Relaxed point defects in MnFe6Ga6 (R-3m)

Each is one defect in a periodic cell, named by the atoms that it adds and removes. Nearby atoms may have rearranged, and its site needn't be the most stable one. Unless it was free, the lattice is the bulk crystal's, which may come from another functional.

One Fe vacancy (Fe47Ga48Mn8, net moment 145.8 μB), relaxed in r2SCAN:
103
Lattice="0 -7.289 10.2043 -6.3124 3.6445 10.2043 0 0 -30.6129" pbc="T T T"
Mn -0.007 0.004 -30.485
Fe -1.288 0.744 -25.077
Fe -0.003 -4.796 -23.606
Fe -4.149 2.395 -23.609
Ga -2.192 1.265 -22.453
Ga -0.004 -2.525 -22.411
Fe -1.441 -0.827 -21.049
Ga -4.101 2.367 -20.925
Ga -3.908 -0.51 -20.389
Fe -2.156 1.245 -19.782
Fe -0.013 -2.532 -19.712
Mn -0.026 0.015 -19.143
Fe -0.027 -5.463 -18.489
Fe -2.218 -1.222 -18.537
Ga -4.011 0.715 -17.907
Ga -1.541 -3.595 -17.821
Fe -0.038 -1.621 -17.258
Fe -1.527 0.882 -17.282
Mn -6.108 3.526 -16.966
Fe -4.079 2.355 -15.955
Ga -2.234 -1.231 -15.894
Ga -2.401 -4.259 -15.28
Ga -4.844 -0.008 -15.268
Mn -0.029 0.017 -15.318
Fe -6.278 2.044 -14.8
Ga -0.029 -2.529 -14.746
Ga -2.2 1.27 -14.704
Fe -4.132 -2.402 -14.633
Ga -0.002 -4.781 -13.389
Fe -1.442 -0.834 -13.362
Ga -4.123 2.38 -13.312
Ga -2.439 -3.112 -12.751
Mn -6.304 3.639 -12.771
Ga -3.904 -0.587 -12.731
Fe -4.894 -2.855 -12.06
Fe -0.021 -2.534 -12.083
Fe -2.18 1.258 -12.078
Fe -2.191 -1.27 -10.895
Fe -0.004 -5.628 -10.844
Ga -6.306 -1.099 -10.789
Fe -4.887 2.822 -10.803
Ga -1.512 -3.65 -10.185
Ga -3.899 0.537 -10.204
Fe -0.014 -1.653 -9.607
Fe -1.427 0.824 -9.623
Ga -4.134 -2.418 -9.519
Fe -0.051 -4.758 -8.333
Ga -2.186 -1.252 -8.25
Fe -4.154 2.399 -8.338
Ga -2.624 -4.172 -7.702
Mn -0.009 0.005 -7.649
Ga -4.799 0.071 -7.617
Ga -0.02 -2.526 -7.08
Ga -2.203 1.272 -7.076
Fe -4.07 -2.257 -6.9
Fe -6.273 -1.136 -5.847
Ga -0.05 -4.739 -5.69
Fe -1.453 -0.826 -5.701
Ga -4.136 2.388 -5.684
Ga -2.415 -3.09 -5.064
Ga -3.907 -0.52 -5.007
Fe -4.909 -2.874 -4.595
Fe -2.188 1.263 -4.393
Fe -2.161 -1.244 -3.197
Fe -4.892 2.824 -3.17
Ga -1.444 -3.615 -2.527
Ga -3.885 0.557 -2.513
Ga -4.128 -2.379 -2.002
Fe -1.411 0.814 -1.898
Mn -6.31 3.643 -1.29
Fe -4.145 2.393 -0.668
Ga -2.201 -1.278 -0.585
Ga -2.415 -4.181 0.001
Ga -4.862 0.004 0.006
Ga -2.213 1.278 0.577
Fe -4.126 -2.368 0.697
Fe -1.595 -0.89 1.92
Ga -0.009 -4.77 1.954
Ga -4.13 2.384 1.969
Ga -2.461 -3.169 2.587
Ga -3.97 -0.512 2.587
Fe -4.927 -2.801 3.151
Fe -2.133 1.232 3.173
Fe -0.081 -2.636 3.304
Fe -2.153 -1.289 4.357
Fe -0.011 -5.618 4.503
Fe -4.883 2.819 4.491
Ga -3.825 0.564 5.128
Ga -1.503 -3.645 5.197
Ga -4.137 -2.355 5.663
Fe -6.298 1.135 5.776
Mn -6.305 3.64 6.392
Fe -6.311 -1.978 7.046
Ga -2.173 -1.253 7.02
Ga -2.425 -4.203 7.692
Ga -4.837 0.024 7.657
Fe -4.129 -2.36 8.326
Fe -6.287 2.021 8.349
Fe -6.308 -1.112 9.514
Ga -2.435 -3.08 10.211
Fe -4.887 -2.806 10.801
Ga -6.285 1.144 10.89
Ga -4.135 -2.364 13.329
